Relaxed structures: Fm-3m Ag(100) on Pnma SrIn2O4(100)

9 cells of Ag(100) on 2 of SrIn2O4(100), with [01-3] along [010]; the film is strained by +3.4% and −2.7% in the plane and −0.1% along its normal. The learned potential PET-MAD placed the film on the substrate, for up to three pairs of terminations. DFT then relaxed up to 6 Å on each side of the interface, with the rest of the substrate held and the rest of the film rigid, and the same atoms of each slab alone.

The interface (Ag54In32O64Sr16), relaxed in r2SCAN+rVV10:
166
Lattice="-6.5497 0 0 -3.2748 -11.516 0 0 0 44.8" pbc="T T F"
O -7.368 -3.679 7.146
O -4.093 -3.679 7.146
Sr -5.731 -2.122 7.351
Sr -2.456 -2.122 7.351
Sr -7.365 -7.626 7.642
Sr -4.09 -7.626 7.642
O -9.006 -9.464 7.877
O -5.731 -9.464 7.877
O -5.731 -6.112 8.606
O -2.457 -6.112 8.606
O -4.094 -0.879 8.931
O -0.819 -0.879 8.931
In -7.37 -4.549 9.006
In -4.095 -4.549 9.006
In -7.368 -10.269 9.127
In -4.093 -10.269 9.127
O -5.732 -3.303 9.734
O -2.457 -3.303 9.734
O -7.368 -8.276 10.104
O -4.094 -8.276 10.104
In -5.731 -1.299 10.491
In -2.456 -1.299 10.491
O -9.005 -10.693 10.613
O -5.731 -10.693 10.613
In -5.731 -6.986 10.649
In -2.456 -6.986 10.649
O -7.369 -5.534 10.99
O -4.094 -5.534 10.99
O -4.093 -1.894 11.861
O -0.819 -1.894 11.861
Sr -5.731 -4.001 12.222
Sr -2.456 -4.001 12.222
Sr -7.368 -9.759 12.336
Sr -4.093 -9.759 12.336
O -5.731 -7.683 12.704
O -2.456 -7.683 12.704
O -9.006 -11.275 13.543
O -5.731 -11.275 13.543
O -7.368 -4.897 13.943
O -4.093 -4.897 13.943
In -4.093 -1.224 13.938
In -0.819 -1.224 13.938
In -7.368 -7.039 14.049
In -4.093 -7.039 14.049
O -5.731 -2.503 14.517
O -2.456 -2.503 14.517
O -7.368 -9.013 14.957
O -4.093 -9.013 14.957
In -5.731 -4.477 15.424
In -2.456 -4.477 15.424
In -9.006 -10.292 15.535
In -5.731 -10.292 15.535
O -5.731 -6.619 15.531
O -2.456 -6.619 15.531
O -4.093 -0.241 15.93
O -0.819 -0.241 15.93
O -7.368 -3.833 16.77
O -4.093 -3.833 16.77
Sr -5.731 -1.757 17.137
Sr -2.456 -1.757 17.137
Sr -7.368 -7.515 17.251
Sr -4.093 -7.515 17.251
O -9.006 -9.591 17.618
O -5.731 -9.591 17.618
O -5.731 -5.999 18.457
O -2.456 -5.999 18.457
In -7.368 -4.534 18.853
In -4.093 -4.534 18.853
O -4.093 -0.861 18.857
O -0.819 -0.861 18.857
In -7.368 -10.235 18.964
In -4.093 -10.235 18.964
O -5.731 -3.255 19.431
O -2.456 -3.255 19.431
O -7.368 -8.261 19.871
O -4.093 -8.261 19.871
In -5.731 -1.281 20.338
In -2.456 -1.281 20.338
O -9.006 -10.655 20.445
O -5.731 -10.655 20.445
In -5.731 -6.982 20.45
In -2.456 -6.982 20.45
O -7.367 -5.52 20.832
O -4.096 -5.519 20.835
O -4.096 -1.942 21.65
O -0.815 -1.945 21.648
Sr -5.73 -4.016 22.015
Sr -2.46 -4.023 22.013
Sr -7.363 -9.725 22.12
Sr -4.089 -9.719 22.12
O -5.727 -7.651 22.569
O -2.461 -7.657 22.564
O -8.996 -11.326 23.294
O -5.722 -11.32 23.306
In -4.085 -1.273 23.741
In -0.821 -1.272 23.735
O -7.358 -4.895 23.797
O -4.121 -4.886 23.846
In -7.366 -7.065 23.992
In -4.108 -7.069 24.027
O -2.455 -2.562 24.134
O -5.73 -2.535 24.199
O -7.353 -9.1 24.671
O -4.087 -9.112 24.679
In -8.99 -10.344 25.182
In -5.72 -10.342 25.206
In -5.765 -4.398 25.206
In -2.45 -4.411 25.201
O -2.452 -6.584 25.329
O -5.739 -6.641 25.425
O -4.068 -0.21 25.711
O -0.775 -0.221 25.707
Ag -6.259 -8.09 27.3
Ag -5.891 -1.708 27.298
Ag -2.31 -6.935 27.497
Ag -7.39 -4.188 27.522
Ag -3.45 -3.116 27.482
Ag -3.779 -9.408 27.616
Ag -4.852 -5.583 27.555
Ag -2.006 -0.623 27.596
Ag -7.733 -10.614 27.734
Ag -9.776 -11.411 29.533
Ag -5.736 -10.016 29.538
Ag -4.324 -7.481 29.548
Ag -6.856 -6.238 29.507
Ag -2.833 -4.983 29.537
Ag -5.417 -3.632 29.511
Ag -3.957 -1.171 29.546
Ag -8.297 -8.713 29.559
Ag -1.408 -2.401 29.595
Ag -7.768 -10.703 31.56
Ag -3.753 -9.431 31.583
Ag -6.301 -8.143 31.601
Ag -2.306 -6.868 31.599
Ag -4.856 -5.575 31.565
Ag -7.397 -4.323 31.578
Ag -3.401 -3.054 31.595
Ag -5.939 -1.755 31.597
Ag -1.95 -0.452 31.582
Ag -9.764 -11.348 33.627
Ag -5.762 -10.068 33.627
Ag -8.309 -8.789 33.627
Ag -4.306 -7.509 33.627
Ag -6.853 -6.229 33.627
Ag -2.851 -4.95 33.627
Ag -5.398 -3.67 33.627
Ag -1.395 -2.391 33.627
Ag -3.942 -1.111 33.627
Ag -7.768 -10.709 35.671
Ag -3.765 -9.429 35.671
Ag -6.312 -8.15 35.671
Ag -2.31 -6.87 35.671
Ag -4.857 -5.591 35.671
Ag -7.404 -4.311 35.671
Ag -3.401 -3.032 35.671
Ag -5.949 -1.752 35.671
Ag -1.946 -0.472 35.671
Ag -9.769 -11.347 37.673
Ag -5.766 -10.068 37.673
Ag -8.313 -8.788 37.673
Ag -4.311 -7.508 37.673
Ag -6.858 -6.229 37.673
Ag -2.855 -4.949 37.673
Ag -5.402 -3.67 37.673
Ag -1.4 -2.39 37.673
Ag -3.947 -1.111 37.673

The strained slab of Fm-3m Ag(100) alone (Ag54), relaxed in r2SCAN+rVV10:
54
Lattice="-6.5497 0 0 -3.2748 -11.516 0 0 0 24" pbc="T T F"
Ag -7.758 -10.713 6.934
Ag -3.756 -9.433 6.934
Ag -6.303 -8.154 6.934
Ag -2.3 -6.874 6.934
Ag -4.848 -5.595 6.934
Ag -7.395 -4.315 6.934
Ag -3.392 -3.035 6.934
Ag -5.939 -1.756 6.934
Ag -1.937 -0.476 6.934
Ag -9.76 -11.354 8.937
Ag -5.757 -10.074 8.937
Ag -8.304 -8.795 8.937
Ag -4.302 -7.515 8.937
Ag -6.849 -6.236 8.937
Ag -2.846 -4.956 8.937
Ag -5.393 -3.676 8.937
Ag -1.391 -2.397 8.937
Ag -3.938 -1.117 8.937
Ag -7.757 -10.715 10.981
Ag -3.755 -9.436 10.981
Ag -6.302 -8.156 10.981
Ag -2.299 -6.877 10.981
Ag -4.846 -5.597 10.981
Ag -7.393 -4.317 10.981
Ag -3.391 -3.038 10.981
Ag -5.938 -1.758 10.981
Ag -1.935 -0.479 10.981
Ag -9.756 -11.356 13.019
Ag -5.754 -10.076 13.019
Ag -8.301 -8.797 13.019
Ag -4.298 -7.517 13.019
Ag -6.845 -6.237 13.019
Ag -2.843 -4.958 13.019
Ag -5.39 -3.678 13.019
Ag -1.387 -2.399 13.019
Ag -3.934 -1.119 13.019
Ag -7.76 -10.717 15.064
Ag -3.757 -9.437 15.064
Ag -6.304 -8.158 15.064
Ag -2.302 -6.878 15.064
Ag -4.849 -5.599 15.064
Ag -7.396 -4.319 15.064
Ag -3.394 -3.04 15.064
Ag -5.941 -1.76 15.064
Ag -1.938 -0.48 15.064
Ag -9.761 -11.355 17.066
Ag -5.758 -10.076 17.066
Ag -8.306 -8.796 17.066
Ag -4.303 -7.517 17.066
Ag -6.85 -6.237 17.066
Ag -2.848 -4.957 17.066
Ag -5.395 -3.678 17.066
Ag -1.392 -2.398 17.066
Ag -3.939 -1.119 17.066

The interface (Ag54In32O64Sr16), relaxed in r2SCAN+rVV10:
166
Lattice="-6.5497 0 0 -3.2748 -11.516 0 0 0 44.8" pbc="T T F"
O -9.006 -11.377 6.857
O -5.731 -11.377 6.857
O -7.365 -5.054 7.195
O -4.09 -5.054 7.195
In -4.094 -1.113 7.312
In -0.819 -1.113 7.312
In -7.368 -7.016 7.62
In -4.093 -7.016 7.62
O -5.731 -2.401 7.876
O -2.457 -2.401 7.876
O -7.367 -8.93 8.253
O -4.092 -8.93 8.253
In -5.727 -4.4 8.523
In -2.453 -4.4 8.523
In -9.006 -10.274 8.735
In -5.731 -10.274 8.735
O -5.73 -6.611 8.933
O -2.455 -6.611 8.933
O -4.094 -0.135 9.282
O -0.819 -0.135 9.282
O -7.366 -3.863 10.001
O -4.091 -3.863 10.001
Sr -5.732 -1.762 10.415
Sr -2.457 -1.762 10.415
Sr -7.368 -7.531 10.66
Sr -4.093 -7.531 10.66
O -9.005 -9.566 10.886
O -5.731 -9.566 10.886
O -5.732 -6.005 11.771
O -2.457 -6.005 11.771
In -7.368 -4.534 12.118
In -4.093 -4.534 12.118
O -4.093 -0.861 12.122
O -0.819 -0.861 12.122
In -7.368 -10.235 12.229
In -4.093 -10.235 12.229
O -5.731 -3.255 12.696
O -2.456 -3.255 12.696
O -7.368 -8.261 13.136
O -4.093 -8.261 13.136
In -5.731 -1.281 13.604
In -2.456 -1.281 13.604
O -9.006 -10.655 13.71
O -5.731 -10.655 13.71
In -5.731 -6.982 13.715
In -2.456 -6.982 13.715
O -7.368 -5.517 14.11
O -4.093 -5.517 14.11
O -4.093 -1.925 14.949
O -0.819 -1.925 14.949
Sr -5.731 -4.001 15.317
Sr -2.456 -4.001 15.317
Sr -7.368 -9.759 15.431
Sr -4.093 -9.759 15.431
O -5.731 -7.683 15.798
O -2.456 -7.683 15.798
O -9.006 -11.275 16.637
O -5.731 -11.275 16.637
O -7.368 -4.897 17.037
O -4.093 -4.897 17.037
In -4.093 -1.224 17.033
In -0.819 -1.224 17.033
In -7.368 -7.039 17.144
In -4.093 -7.039 17.144
O -5.731 -2.503 17.611
O -2.456 -2.503 17.611
O -7.368 -9.013 18.051
O -4.093 -9.013 18.051
In -5.731 -4.477 18.518
In -2.456 -4.477 18.518
In -9.006 -10.292 18.629
In -5.731 -10.292 18.629
O -5.731 -6.619 18.625
O -2.456 -6.619 18.625
O -4.093 -0.241 19.025
O -0.819 -0.241 19.025
O -7.368 -3.833 19.864
O -4.093 -3.833 19.864
Sr -5.731 -1.755 20.223
Sr -2.457 -1.755 20.225
Sr -7.368 -7.508 20.357
Sr -4.092 -7.507 20.357
O -9.005 -9.588 20.706
O -5.732 -9.587 20.708
O -5.728 -6.002 21.604
O -2.455 -6 21.606
In -7.368 -4.54 21.931
In -4.092 -4.539 21.932
O -4.096 -0.825 21.929
O -0.822 -0.825 21.924
In -7.369 -10.222 22.042
In -4.095 -10.225 22.032
O -5.732 -3.256 22.459
O -2.456 -3.255 22.466
O -7.369 -8.229 22.91
O -4.087 -8.232 22.914
In -5.737 -1.262 23.412
In -2.463 -1.263 23.419
O -9.007 -10.64 23.566
O -5.734 -10.644 23.572
In -5.729 -6.967 23.61
In -2.453 -6.968 23.618
O -7.364 -5.457 24.004
O -4.089 -5.457 24.01
O -4.107 -2.005 24.666
O -0.822 -1.99 24.655
Sr -5.721 -3.867 24.971
Sr -2.443 -3.875 24.979
Sr -7.38 -9.572 25.146
Sr -4.096 -9.573 25.118
O -5.735 -7.926 25.498
O -2.435 -7.869 25.559
Ag -8.152 -6.853 27.408
Ag -5.489 -8.041 27.689
Ag -5.043 -1.802 27.748
Ag -4.056 -5.51 27.773
Ag -1.053 -0.559 27.764
Ag -2.845 -9.536 27.94
Ag -6.617 -4.361 27.939
Ag -6.861 -10.841 27.96
Ag -2.536 -3.053 27.987
Ag -4.901 -10.056 29.782
Ag -7.434 -8.733 29.767
Ag -3.476 -7.533 29.764
Ag -6.009 -6.305 29.815
Ag -2.018 -5.122 29.793
Ag -8.906 -11.437 29.854
Ag -4.561 -3.706 29.859
Ag -7.067 -2.404 29.877
Ag -3.061 -1.161 29.927
Ag -2.895 -9.459 31.848
Ag -6.905 -10.712 31.864
Ag -5.445 -8.195 31.88
Ag -8.01 -6.927 31.889
Ag -4.006 -5.646 31.874
Ag -6.551 -4.38 31.869
Ag -2.53 -3.122 31.869
Ag -5.081 -1.799 31.903
Ag -1.081 -0.48 31.891
Ag -8.907 -11.394 33.93
Ag -4.904 -10.114 33.93
Ag -7.452 -8.835 33.93
Ag -3.449 -7.555 33.93
Ag -5.996 -6.276 33.93
Ag -1.994 -4.996 33.93
Ag -4.541 -3.717 33.93
Ag -7.088 -2.437 33.93
Ag -3.085 -1.157 33.93
Ag -6.911 -10.755 35.974
Ag -2.908 -9.476 35.974
Ag -5.455 -8.196 35.974
Ag -8.002 -6.916 35.974
Ag -4 -5.637 35.974
Ag -6.547 -4.357 35.974
Ag -2.544 -3.078 35.974
Ag -5.091 -1.798 35.974
Ag -1.089 -0.519 35.974
Ag -8.912 -11.393 37.977
Ag -4.909 -10.114 37.977
Ag -7.456 -8.834 37.977
Ag -3.454 -7.555 37.977
Ag -6.001 -6.275 37.977
Ag -1.998 -4.996 37.977
Ag -4.545 -3.716 37.977
Ag -7.092 -2.437 37.977
Ag -3.09 -1.157 37.977

The interface (Ag54In32O64Sr16), relaxed in r2SCAN+rVV10:
166
Lattice="-6.5497 0 0 -3.2748 -11.516 0 0 0 44.8" pbc="T T F"
Sr -7.364 -9.669 6.84
Sr -4.09 -9.669 6.84
O -5.729 -7.948 7.094
O -2.454 -7.948 7.094
O -9.005 -11.449 7.56
O -5.73 -11.449 7.56
In -7.368 -7.01 8.272
In -4.093 -7.01 8.272
O -7.367 -4.937 8.25
O -4.093 -4.937 8.25
In -4.093 -1.261 8.316
In -0.818 -1.261 8.316
O -5.731 -2.41 8.886
O -2.456 -2.41 8.886
O -7.367 -9.133 9.23
O -4.092 -9.133 9.23
In -5.73 -4.508 9.518
In -2.455 -4.508 9.518
O -5.73 -6.705 9.788
O -2.455 -6.705 9.788
In -9.006 -10.296 9.907
In -5.731 -10.296 9.907
O -4.094 -0.232 10.207
O -0.819 -0.232 10.207
O -7.367 -3.849 11.029
O -4.093 -3.849 11.029
Sr -5.731 -1.875 11.445
Sr -2.456 -1.875 11.445
Sr -7.368 -7.461 11.498
Sr -4.093 -7.461 11.498
O -9.006 -9.593 11.918
O -5.731 -9.593 11.918
O -5.731 -5.999 12.73
O -2.456 -5.999 12.73
In -7.368 -4.534 13.126
In -4.093 -4.534 13.126
O -4.093 -0.861 13.13
O -0.819 -0.861 13.13
In -7.368 -10.235 13.237
In -4.093 -10.235 13.237
O -5.731 -3.255 13.704
O -2.456 -3.255 13.704
O -7.368 -8.261 14.144
O -4.093 -8.261 14.144
In -5.731 -1.281 14.611
In -2.456 -1.281 14.611
O -9.006 -10.655 14.718
O -5.731 -10.655 14.718
In -5.731 -6.982 14.723
In -2.456 -6.982 14.723
O -7.368 -5.517 15.118
O -4.093 -5.517 15.118
O -4.093 -1.925 15.957
O -0.819 -1.925 15.957
Sr -5.731 -4.001 16.324
Sr -2.456 -4.001 16.324
Sr -7.368 -9.759 16.439
Sr -4.093 -9.759 16.439
O -5.731 -7.683 16.806
O -2.456 -7.683 16.806
O -9.006 -11.275 17.645
O -5.731 -11.275 17.645
O -7.368 -4.897 18.045
O -4.093 -4.897 18.045
In -4.093 -1.224 18.04
In -0.819 -1.224 18.04
In -7.368 -7.039 18.151
In -4.093 -7.039 18.151
O -5.731 -2.503 18.619
O -2.456 -2.503 18.619
O -7.368 -9.013 19.059
O -4.093 -9.013 19.059
In -5.731 -4.477 19.526
In -2.456 -4.477 19.526
In -9.006 -10.292 19.637
In -5.731 -10.292 19.637
O -5.731 -6.619 19.633
O -2.456 -6.619 19.633
O -4.093 -0.241 20.032
O -0.819 -0.241 20.032
O -7.365 -3.814 20.825
O -4.092 -3.813 20.828
Sr -5.727 -1.711 21.216
Sr -2.451 -1.711 21.212
Sr -7.363 -7.598 21.33
Sr -4.093 -7.599 21.332
O -9.002 -9.61 21.792
O -5.724 -9.613 21.797
O -2.452 -6.005 22.535
O -5.722 -6.017 22.561
In -7.354 -4.564 22.826
In -4.091 -4.558 22.834
O -4.085 -0.808 22.949
O -0.802 -0.795 22.95
In -7.358 -10.182 23.275
In -4.084 -10.181 23.295
O -5.725 -3.261 23.403
O -2.44 -3.266 23.399
O -7.364 -8.151 23.895
O -4.083 -8.156 23.914
In -5.71 -1.216 24.375
In -2.436 -1.242 24.364
In -2.448 -6.996 24.497
In -5.725 -7.021 24.556
O -5.737 -10.678 24.692
O -8.982 -10.642 24.699
O -7.366 -5.525 24.927
O -4.081 -5.526 24.936
O -4.076 -2.08 25.585
O -0.792 -2.023 25.607
Sr -5.735 -3.9 25.781
Sr -2.449 -3.927 25.771
Ag -8.819 -9.932 26.991
Ag -5.97 -10.57 27.051
Ag -4.52 -8.232 27.446
Ag -7.176 -7.392 27.46
Ag -0.436 -0.947 27.602
Ag -3.928 -1.808 27.795
Ag -3.029 -6.013 28.009
Ag -5.617 -4.944 28.434
Ag -1.415 -3.509 28.495
Ag -8.002 -11.409 29.511
Ag -4.039 -10.492 29.478
Ag -6.414 -9.197 29.555
Ag -2.441 -8.262 29.566
Ag -5.87 -2.461 29.806
Ag -2.214 -1.326 29.874
Ag -4.903 -6.91 30.001
Ag -7.656 -5.747 29.989
Ag -3.571 -4.051 29.989
Ag -8.457 -9.89 31.837
Ag -5.582 -4.762 31.843
Ag -1.495 -3.421 31.823
Ag -5.959 -11.067 31.866
Ag -4.403 -8.735 31.881
Ag -6.973 -7.472 31.912
Ag -3.009 -6.098 31.937
Ag -4.087 -2.107 31.926
Ag -6.675 -0.809 31.854
Ag -3.908 -10.524 33.933
Ag -6.455 -9.244 33.933
Ag -2.453 -7.964 33.933
Ag -5 -6.685 33.933
Ag -7.547 -5.405 33.933
Ag -3.544 -4.126 33.933
Ag -6.091 -2.846 33.933
Ag -2.089 -1.567 33.933
Ag -4.636 -0.287 33.933
Ag -5.914 -11.164 35.977
Ag -8.461 -9.885 35.977
Ag -4.459 -8.605 35.977
Ag -7.006 -7.325 35.977
Ag -3.003 -6.046 35.977
Ag -5.55 -4.766 35.977
Ag -1.548 -3.487 35.977
Ag -4.095 -2.207 35.977
Ag -6.642 -0.928 35.977
Ag -3.913 -10.523 37.979
Ag -6.46 -9.243 37.979
Ag -2.457 -7.964 37.979
Ag -5.005 -6.684 37.979
Ag -7.552 -5.405 37.979
Ag -3.549 -4.125 37.979
Ag -6.096 -2.846 37.979
Ag -2.093 -1.566 37.979
Ag -4.641 -0.287 37.979
